Relaxed crystal structures

La2ScSi2 (P4/mbm), relaxed in r2SCAN+rVV10:
{"group": "P4/mbm", "cell": {"a": 7.465, "c": 4.549}, "sites": [["La", "4g", 0.1778, 0.6778, 0], ["Sc", "2b", 0, 0, 0.5], ["Si", "4h", 0.3831, 0.8831, 0.5]]}

La2InSi2 (Pbam), relaxed in r2SCAN+rVV10:
{"group": "Pbam", "cell": {"a": 7.648, "b": 14.932, "c": 4.43}, "sites": [["La", "4g", 0.113, 0.2172, 0], ["La", "4g", 0.2508, 0.9652, 0], ["In", "4h", 0.0654, 0.6249, 0.5], ["Si", "4h", 0.0506, 0.0752, 0.5], ["Si", "4h", 0.1763, 0.8157, 0.5]]}

La2AlGe2 (C2/c), relaxed in r2SCAN+rVV10:
{"group": "C2/c", "cell": {"a": 10.545, "b": 5.946, "c": 7.999, "beta": 104.48}, "sites": [["La", "8f", 0.1469, 0.1267, 0.1471], ["Al", "4e", 0, 0.6456, 0.25], ["Ge", "8f", 0.133, 0.3732, 0.4974]]}

La2TmSi2 (P4/mbm), relaxed in r2SCAN+rVV10:
{"group": "P4/mbm", "cell": {"a": 7.598, "c": 4.547}, "sites": [["La", "4g", 0.1773, 0.6773, 0], ["Tm", "2b", 0, 0, 0.5], ["Si", "4h", 0.3856, 0.8856, 0.5]]}

La2SmSi2 (P4/mbm), relaxed in r2SCAN+rVV10:
{"group": "P4/mbm", "cell": {"a": 7.781, "c": 4.496}, "sites": [["La", "4g", 0.1773, 0.6773, 0], ["Sm", "2b", 0, 0, 0.5], ["Si", "4h", 0.3886, 0.8886, 0.5]]}

La3Si2 (P4/mbm), relaxed in r2SCAN+rVV10:
{"group": "P4/mbm", "cell": {"a": 7.924, "c": 4.446}, "sites": [["La", "2a", 0, 0, 0], ["La", "4h", 0.1766, 0.6766, 0.5], ["Si", "4g", 0.3913, 0.8913, 0]]}

La2GaGe2 (C2/m), relaxed in r2SCAN+rVV10:
{"group": "C2/m", "cell": {"a": 11.429, "b": 4.273, "c": 10.967, "beta": 111.26}, "sites": [["La", "4i", 0.0895, 0, 0.4106], ["La", "4i", 0.2988, 0, 0.8541], ["Ga", "4i", 0.4548, 0, 0.204], ["Ge", "4i", 0.0605, 0, 0.9261], ["Ge", "4i", 0.3404, 0, 0.3581]]}

La3SnSi (Cmmm), relaxed in r2SCAN+rVV10:
{"group": "Cmmm", "cell": {"a": 11.341, "b": 12.074, "c": 4.491}, "sites": [["La", "4e", 0.25, 0.25, 0], ["La", "4h", 0.1868, 0, 0.5], ["La", "4j", 0, 0.3387, 0.5], ["Sn", "4i", 0, 0.1239, 0], ["Si", "4g", 0.3921, 0, 0]]}

La3ZnO (Imma), relaxed in r2SCAN+rVV10:
{"group": "Imma", "cell": {"a": 7.172, "b": 9.995, "c": 6.932}, "sites": [["La", "4e", 0, 0.25, 0.072], ["La", "8g", 0.25, 0.5342, 0.25], ["Zn", "4e", 0, 0.25, 0.513], ["O", "4a", 0, 0, 0]]}

La2InGe2 (P4/mbm), relaxed in r2SCAN+rVV10:
{"group": "P4/mbm", "cell": {"a": 7.675, "c": 4.438}, "sites": [["La", "4g", 0.1809, 0.6809, 0], ["In", "2b", 0, 0, 0.5], ["Ge", "4h", 0.3844, 0.8844, 0.5]]}
